Relaxed structures from a DFT study of interstitial Si in Si3N4 (P63/m)

They can include metastable forms, forms that only their symmetry keeps from distorting, and reference structures, such as a clean host or a free molecule. Many lattices were held, and may come from another functional. Learned potentials proposed many of the starting structures, and made any amorphous part.

A supercell with the defect (48 N and 37 Si atoms, charge -3, net moment 1 μB), relaxed in r2SCAN:
85
Lattice="3.8027 -6.5865 -5.8122 3.8027 6.5865 -5.8122 7.6055 0 5.8122" pbc="T T T"
Si 5.691 -1.349 -7.997
Si 9.729 -0.985 -7.997
Si 7.606 -0.001 -8.007
Si 7.396 2.33 -7.997
Si 7.82 -2.773 -6.53
N 6.195 -2.171 -6.474
N 10.19 -0.139 -6.474
Si 5.098 1.199 -6.53
Si 9.897 1.569 -6.53
N 6.432 2.305 -6.474
N 5.157 -4.64 -5.067
Si 3.574 -3.891 -5.082
N 3.798 -2.183 -5.087
N 8.65 -2.164 -5.113
N 11.398 -2.209 -5.087
Si 5.403 -1.56 -5.097
Si 12.989 -1.549 -5.082
Si 10.056 -1.13 -5.097
N 5.21 0.175 -5.113
N 12.846 0.197 -5.067
N 8.956 1.985 -5.113
Si 7.357 2.685 -5.098
N 4.812 4.439 -5.067
N 7.62 4.387 -5.087
Si 6.253 5.434 -5.082
N 2.63 -4.263 -3.711
N 7.682 -4.346 -3.67
N 13.784 -2.179 -3.71
N 3.805 2.106 -3.669
N 11.331 2.237 -3.67
N 6.402 6.438 -3.711
Si 6.094 -5.029 -3.645
N 10.417 -4.384 -3.613
Si 7.859 -2.63 -3.637
N 6.259 -1.954 -3.636
N 2.405 -0.244 -3.612
N 9.97 -0.191 -3.636
Si 5.202 1.093 -3.637
Si 12.715 1.203 -3.645
Si 9.756 1.533 -3.637
N 6.587 2.141 -3.636
Si 4.007 3.822 -3.644
N 9.995 4.624 -3.612
N 5.416 -4.384 -2.183
Si 11.26 -3.839 -2.18
N 3.792 -2.322 -2.181
N 8.677 -2.139 -2.179
N 11.522 -2.144 -2.18
Si 5.357 -1.629 -2.179
Si 2.454 -1.248 -2.18
Si 10.139 -1.136 -2.179
N 5.219 0.139 -2.18
N 12.496 0.295 -2.182
N 8.921 1.996 -2.18
Si 7.32 2.76 -2.179
N 4.904 4.087 -2.182
N 7.502 4.461 -2.181
Si 9.101 5.083 -2.18
Si 9.037 -5.426 -0.716
N 7.689 -4.351 -0.691
N 10.429 -4.388 -0.747
Si 7.848 -2.636 -0.734
N 6.248 -1.971 -0.716
N 2.395 -0.254 -0.747
N 9.988 -0.193 -0.716
Si 5.203 1.105 -0.734
Si 2.192 1.47 -0.716
Si 9.765 1.526 -0.734
N 3.797 2.101 -0.691
N 6.579 2.157 -0.716
N 11.33 2.246 -0.691
Si 11.587 3.951 -0.716
N 9.991 4.636 -0.747
N 8.593 -2.111 0.736
Si 5.402 -1.527 0.732
Si 10.028 -1.147 0.732
N 5.284 0.198 0.736
N 8.94 1.909 0.735
Si 7.386 2.669 0.732
Si 7.783 -2.648 2.183
Si 5.224 1.167 2.183
Si 9.809 1.476 2.183
N 8.577 -2.153 3.636
N 5.255 0.233 3.636
N 8.983 1.916 3.636

A supercell with the defect (48 N and 37 Si atoms, charge -3, net moment 1 μB), relaxed in HSE06:
85
Lattice="3.8027 -6.5865 -5.8122 3.8027 6.5865 -5.8122 7.6055 0 5.8122" pbc="T T T"
Si 5.69 -1.352 -7.996
Si 9.732 -0.984 -7.996
Si 7.605 -0.001 -8.004
Si 7.394 2.333 -7.997
Si 7.82 -2.769 -6.529
N 6.193 -2.172 -6.473
N 10.191 -0.14 -6.473
Si 5.101 1.196 -6.529
Si 9.894 1.568 -6.53
N 6.432 2.307 -6.474
N 5.157 -4.638 -5.068
Si 3.573 -3.891 -5.083
N 3.797 -2.183 -5.088
N 8.65 -2.163 -5.111
N 11.399 -2.21 -5.088
Si 5.401 -1.561 -5.097
Si 12.989 -1.55 -5.082
Si 10.058 -1.131 -5.097
N 5.21 0.175 -5.111
N 12.844 0.196 -5.067
N 8.956 1.985 -5.111
Si 7.357 2.687 -5.097
N 4.814 4.437 -5.067
N 7.62 4.387 -5.088
Si 6.253 5.435 -5.082
N 2.632 -4.266 -3.71
N 7.68 -4.347 -3.669
N 13.785 -2.177 -3.71
N 3.805 2.107 -3.668
N 11.332 2.236 -3.669
N 6.399 6.438 -3.71
Si 6.091 -5.029 -3.644
N 10.416 -4.387 -3.614
Si 7.86 -2.632 -3.636
N 6.258 -1.957 -3.636
N 2.403 -0.243 -3.614
N 9.973 -0.191 -3.636
Si 5.2 1.093 -3.636
Si 12.717 1.201 -3.644
Si 9.757 1.534 -3.636
N 6.586 2.143 -3.636
Si 4.009 3.824 -3.644
N 9.997 4.624 -3.614
N 5.411 -4.386 -2.182
Si 11.259 -3.84 -2.181
N 3.79 -2.324 -2.182
N 8.679 -2.14 -2.179
N 11.524 -2.144 -2.181
Si 5.356 -1.632 -2.18
Si 2.455 -1.246 -2.18
Si 10.142 -1.135 -2.179
N 5.217 0.138 -2.18
N 12.501 0.291 -2.181
N 8.921 1.998 -2.18
Si 7.318 2.762 -2.18
N 4.905 4.093 -2.181
N 7.501 4.464 -2.182
Si 9.102 5.081 -2.18
Si 9.033 -5.427 -0.716
N 7.686 -4.351 -0.692
N 10.427 -4.389 -0.748
Si 7.849 -2.637 -0.734
N 6.249 -1.971 -0.717
N 2.396 -0.252 -0.747
N 9.988 -0.192 -0.717
Si 5.201 1.105 -0.734
Si 2.193 1.474 -0.716
Si 9.766 1.528 -0.735
N 3.798 2.104 -0.692
N 6.579 2.156 -0.717
N 11.332 2.244 -0.691
Si 11.59 3.948 -0.716
N 9.993 4.635 -0.747
N 8.594 -2.114 0.735
Si 5.403 -1.528 0.731
Si 10.028 -1.146 0.731
N 5.281 0.198 0.735
N 8.941 1.912 0.735
Si 7.386 2.668 0.731
Si 7.786 -2.65 2.183
Si 5.221 1.166 2.183
Si 9.809 1.48 2.183
N 8.578 -2.154 3.636
N 5.254 0.232 3.636
N 8.983 1.918 3.636

A supercell with the defect (48 N and 37 Si atoms, charge -3, net moment 1 μB), relaxed in PBEsol:
85
Lattice="3.8027 -6.5865 -5.8122 3.8027 6.5865 -5.8122 7.6055 0 5.8122" pbc="T T T"
Si 5.68 -1.369 -7.998
Si 9.752 -0.983 -7.998
Si 7.606 -0.001 -8.017
Si 7.383 2.35 -7.998
Si 7.836 -2.769 -6.532
N 6.198 -2.19 -6.48
N 10.205 -0.126 -6.48
Si 5.093 1.183 -6.532
Si 9.886 1.582 -6.532
N 6.414 2.311 -6.48
N 5.141 -4.639 -5.065
Si 3.558 -3.888 -5.082
N 3.799 -2.182 -5.087
N 8.661 -2.158 -5.115
N 11.396 -2.208 -5.087
Si 5.411 -1.573 -5.097
Si 12.994 -1.565 -5.082
Si 10.064 -1.117 -5.097
N 5.208 0.163 -5.116
N 12.853 0.182 -5.064
N 8.946 1.992 -5.115
Si 7.342 2.684 -5.098
N 7.62 4.384 -5.088
N 4.821 4.452 -5.064
Si 6.264 5.447 -5.082
N 7.675 -4.346 -3.67
N 2.609 -4.249 -3.706
N 13.782 -2.205 -3.705
N 3.808 2.111 -3.668
N 11.334 2.231 -3.67
N 6.425 6.45 -3.706
Si 6.08 -5.019 -3.642
N 10.397 -4.383 -3.611
Si 7.877 -2.631 -3.636
N 6.273 -1.958 -3.638
N 2.416 -0.228 -3.61
N 9.967 -0.177 -3.638
Si 5.191 1.078 -3.636
Si 12.715 1.186 -3.641
Si 9.748 1.55 -3.636
N 6.577 2.131 -3.638
Si 4.022 3.83 -3.641
N 10.004 4.606 -3.61
N 5.407 -4.351 -2.183
Si 11.242 -3.837 -2.18
N 3.787 -2.334 -2.181
N 8.7 -2.136 -2.18
N 11.534 -2.142 -2.18
Si 5.363 -1.656 -2.179
Si 2.465 -1.234 -2.18
Si 10.158 -1.116 -2.179
N 5.209 0.117 -2.181
N 12.473 0.27 -2.182
N 8.907 2.015 -2.181
Si 7.294 2.767 -2.179
N 4.938 4.079 -2.181
N 7.494 4.471 -2.181
Si 9.108 5.066 -2.18
Si 9.025 -5.441 -0.714
N 7.686 -4.352 -0.691
N 10.412 -4.386 -0.747
Si 7.868 -2.638 -0.736
N 6.261 -1.979 -0.715
N 2.406 -0.24 -0.746
N 9.989 -0.177 -0.715
Si 5.191 1.088 -0.736
Si 2.185 1.487 -0.715
Si 9.757 1.544 -0.737
N 3.797 2.104 -0.691
N 6.566 2.149 -0.716
N 11.332 2.245 -0.691
Si 11.605 3.949 -0.714
N 9.998 4.62 -0.747
N 8.604 -2.104 0.736
Si 5.411 -1.544 0.733
Si 10.037 -1.131 0.733
N 5.284 0.184 0.736
N 8.928 1.916 0.736
Si 7.368 2.669 0.733
Si 7.804 -2.655 2.184
Si 5.208 1.153 2.183
Si 9.804 1.498 2.183
N 8.587 -2.142 3.638
N 5.259 0.218 3.637
N 8.969 1.92 3.637

A supercell with the defect (48 N and 37 Si atoms, charge -3, net moment 1 μB), relaxed in RPBE:
85
Lattice="3.8027 -6.5865 -5.8122 3.8027 6.5865 -5.8122 7.6055 0 5.8122" pbc="T T T"
Si 5.688 -1.363 -7.998
Si 9.742 -0.98 -7.998
Si 7.606 -0.001 -8.015
Si 7.385 2.34 -7.998
Si 7.832 -2.769 -6.533
N 6.195 -2.191 -6.48
N 10.207 -0.129 -6.48
Si 5.095 1.186 -6.533
Si 9.888 1.578 -6.534
N 6.414 2.315 -6.481
N 5.139 -4.646 -5.063
Si 3.56 -3.889 -5.081
N 3.799 -2.181 -5.087
N 8.655 -2.153 -5.117
N 11.396 -2.209 -5.087
Si 5.411 -1.569 -5.098
Si 12.994 -1.562 -5.081
Si 10.061 -1.118 -5.098
N 5.216 0.165 -5.118
N 12.86 0.184 -5.062
N 8.944 1.984 -5.118
Si 7.345 2.683 -5.098
N 7.621 4.384 -5.088
N 4.816 4.457 -5.062
Si 6.262 5.445 -5.081
N 7.677 -4.345 -3.671
N 2.61 -4.247 -3.705
N 13.78 -2.205 -3.704
N 3.808 2.11 -3.669
N 11.332 2.232 -3.67
N 6.426 6.448 -3.704
Si 6.082 -5.022 -3.641
N 10.4 -4.385 -3.611
Si 7.875 -2.629 -3.637
N 6.273 -1.952 -3.638
N 2.413 -0.23 -3.611
N 9.962 -0.18 -3.638
Si 5.195 1.079 -3.637
Si 12.716 1.189 -3.641
Si 9.747 1.546 -3.637
N 6.582 2.128 -3.638
Si 4.019 3.83 -3.641
N 10.003 4.61 -3.61
N 5.409 -4.351 -2.183
Si 11.245 -3.838 -2.18
N 3.788 -2.331 -2.181
N 8.695 -2.134 -2.181
N 11.532 -2.143 -2.18
Si 5.362 -1.65 -2.179
Si 2.464 -1.235 -2.18
Si 10.154 -1.12 -2.179
N 5.214 0.121 -2.181
N 12.471 0.272 -2.182
N 8.908 2.009 -2.181
Si 7.299 2.766 -2.179
N 4.937 4.077 -2.182
N 7.496 4.469 -2.181
Si 9.108 5.068 -2.18
Si 9.03 -5.44 -0.714
N 7.688 -4.352 -0.691
N 10.416 -4.388 -0.746
Si 7.865 -2.636 -0.736
N 6.262 -1.973 -0.716
N 2.402 -0.243 -0.745
N 9.984 -0.18 -0.716
Si 5.194 1.09 -0.736
Si 2.184 1.483 -0.714
Si 9.757 1.54 -0.736
N 3.796 2.102 -0.691
N 6.57 2.147 -0.716
N 11.331 2.246 -0.69
Si 11.602 3.952 -0.713
N 9.998 4.625 -0.745
N 8.6 -2.1 0.737
Si 5.411 -1.54 0.733
Si 10.035 -1.133 0.733
N 5.29 0.186 0.736
N 8.927 1.91 0.736
Si 7.37 2.667 0.733
Si 7.801 -2.652 2.184
Si 5.212 1.155 2.184
Si 9.804 1.494 2.184
N 8.582 -2.137 3.638
N 5.266 0.22 3.637
N 8.967 1.913 3.637
